Relaxed point defects in ScCo2Si2 (I4/mmm)

Each is one defect in a periodic cell, named by the atoms that it adds and removes. Nearby atoms may have rearranged, and its site needn't be the most stable one. Unless it was free, the lattice is the bulk crystal's, which may come from another functional.

One Sc vacancy (Co24Sc11Si24), relaxed in r2SCAN:
59
Lattice="0 0 9.5399 -7.4937 7.4937 0 -1.8734 -9.3672 -4.7699" pbc="T T T"
Co -1.874 -7.486 -2.351
Co -3.748 -5.626 -2.393
Co -5.626 -3.748 -2.393
Co -1.873 -3.739 -2.38
Co -7.486 -1.874 -2.351
Co -3.739 -1.873 -2.38
Si -1.874 -5.611 -1.19
Si -5.611 -1.874 -1.19
Si -1.838 -1.838 -1.191
Si -5.621 1.873 -1.194
Sc -3.732 -3.732 0
Sc -7.481 0.013 0
Sc -3.744 0.001 0
Sc -3.747 3.747 0
Sc -7.493 3.75 0
Si -1.874 -5.611 1.19
Si -5.611 -1.874 1.19
Si -1.838 -1.838 1.191
Si -1.84 1.84 1.191
Si -5.621 1.873 1.194
Si -5.654 5.654 1.191
Co -1.874 -7.486 2.351
Co -3.748 -5.626 2.393
Co -5.626 -3.748 2.393
Co -1.873 -3.739 2.38
Co -7.486 -1.874 2.351
Co -3.739 -1.873 2.38
Co -5.628 0 2.39
Co -1.882 0 2.419
Co -7.494 1.865 2.39
Co -3.741 1.874 2.377
Co -5.619 3.752 2.377
Co -7.493 5.612 2.419
Si -3.747 -3.747 3.576
Si -7.529 -0.036 3.579
Si -3.757 0.001 3.58
Si 0 0 3.586
Si -7.493 3.737 3.58
Si -3.747 3.747 3.575
Sc -1.874 -5.623 4.77
Sc -5.623 -1.874 4.77
Sc -1.886 -1.886 4.77
Sc -5.636 1.858 4.77
Sc -1.885 1.885 4.77
Sc -5.608 5.608 4.77
Si -3.747 -3.747 5.964
Si -7.529 -0.036 5.961
Si -3.757 0.001 5.96
Si 0 0 5.954
Si -7.493 3.737 5.96
Si -3.747 3.747 5.965
Co -5.628 0 7.15
Co -1.882 0 7.121
Co -7.494 1.865 7.15
Co -7.493 5.612 7.121
Co -3.741 1.874 7.163
Co -5.619 3.752 7.163
Si -1.84 1.84 8.349
Si -5.654 5.654 8.349

One Co vacancy (Co23Sc12Si24), relaxed in r2SCAN:
59
Lattice="0 0 9.5399 -7.4937 7.4937 0 -1.8734 -9.3672 -4.7699" pbc="T T T"
Sc -5.601 -5.631 -4.746
Si -3.59 -7.5 -3.434
Co -3.78 -5.588 -2.385
Co -1.869 -3.767 -2.38
Co -5.62 -3.747 -2.385
Co -7.461 -1.906 -2.385
Co -5.641 0.005 -2.39
Si -1.88 -9.211 -1.336
Si -1.867 -5.777 -1.336
Si -5.61 -1.872 -1.186
Si -1.866 -1.875 -1.203
Si -5.604 1.884 -1.183
Sc -3.736 -3.767 -0.024
Sc -7.504 -3.727 -0.024
Sc -7.485 -0.001 -0.016
Sc -3.739 0.01 0.02
Sc -7.504 3.739 -0.02
Sc -7.493 7.485 0.016
Si -1.876 -9.345 1.141
Si -1.871 -5.642 1.141
Si -5.61 -5.624 1.196
Si -5.63 -1.87 1.196
Si -1.884 -1.89 1.183
Si -5.619 1.866 1.203
Si -5.622 5.61 1.186
Co -1.873 -7.494 2.385
Co -3.73 -5.637 2.385
Co -1.875 -3.764 2.365
Co -5.62 -3.747 2.385
Co -7.51 -1.857 2.385
Co -3.765 -1.891 2.385
Co -5.637 -0.002 2.405
Co -1.919 -0.045 2.385
Co -7.507 1.86 2.385
Co -3.726 1.869 2.38
Co -5.623 3.745 2.385
Co -7.498 5.641 2.39
Si -3.725 -7.496 3.629
Si -3.744 -3.757 3.574
Si -7.497 -3.737 3.574
Si -7.516 0.002 3.629
Si -3.763 -0.01 3.587
Si -7.502 3.748 3.567
Si -3.757 3.746 3.584
Sc -1.863 -1.865 4.75
Sc -1.874 -5.611 4.786
Sc -5.64 -1.863 4.793
Sc -5.628 1.863 4.79
Sc -1.883 1.874 4.754
Si -3.746 -3.736 5.956
Si -3.748 0.008 5.973
Si -7.484 3.763 5.953
Si -7.65 0.006 6.106
Co -7.492 5.637 7.135
Co -3.745 -1.871 7.155
Co -1.86 0.014 7.155
Co -7.448 1.919 7.155
Co -3.73 1.875 7.175
Co -5.602 3.765 7.155

One Si vacancy (Co24Sc12Si23), relaxed in r2SCAN:
59
Lattice="0 0 9.5399 -7.4937 7.4937 0 -1.8734 -9.3672 -4.7699" pbc="T T T"
Co -3.753 -5.63 -2.381
Co -5.63 -3.753 -2.381
Co -1.87 -3.748 -2.382
Co -3.748 -1.87 -2.382
Co -1.874 -7.586 -2.328
Co -7.586 -1.874 -2.328
Si -1.867 -5.655 -1.216
Si -5.655 -1.867 -1.216
Si -1.865 -1.865 -1.186
Si -5.61 1.884 -1.184
Sc -3.744 -3.744 -0.008
Sc -7.492 0.001 -0.015
Sc -3.732 0.001 0.027
Sc -3.747 3.747 0.015
Sc -7.493 3.762 0.027
Si -1.874 -5.619 1.187
Si -5.619 -1.874 1.187
Si -1.856 -1.856 1.223
Si -5.616 1.878 1.204
Si -1.852 1.852 1.217
Si -5.642 5.642 1.217
Co -1.872 -7.514 2.353
Co -3.746 -5.631 2.385
Co -5.631 -3.746 2.385
Co -1.889 -3.749 2.387
Co -7.514 -1.872 2.353
Co -3.749 -1.889 2.387
Co -5.619 -0.003 2.387
Co -1.781 0.001 2.442
Co -7.497 1.874 2.387
Co -3.738 1.88 2.389
Co -5.614 3.756 2.389
Co -7.493 5.713 2.442
Si -3.758 -3.758 3.586
Si -7.503 -0.009 3.584
Si -3.712 -0.006 3.554
Si -3.747 3.747 3.587
Si -7.5 3.782 3.554
Sc -1.875 -5.635 4.796
Sc -5.635 -1.875 4.796
Sc -1.875 -1.875 4.755
Sc -5.623 1.871 4.762
Sc -1.871 1.871 4.756
Sc -5.623 5.623 4.756
Si 0 0 5.841
Si -3.751 -3.751 5.974
Si -7.511 -0.017 5.993
Si -3.748 0 5.957
Si -7.493 3.746 5.957
Si -3.747 3.747 5.967
Co -1.853 -0.002 7.123
Co -7.496 5.641 7.123
Co -5.618 0.016 7.157
Co -7.478 1.875 7.157
Co -3.736 1.873 7.155
Co -5.621 3.757 7.155
Si -1.861 1.861 8.352
Si -5.633 5.633 8.352
Sc 0 0 9.526
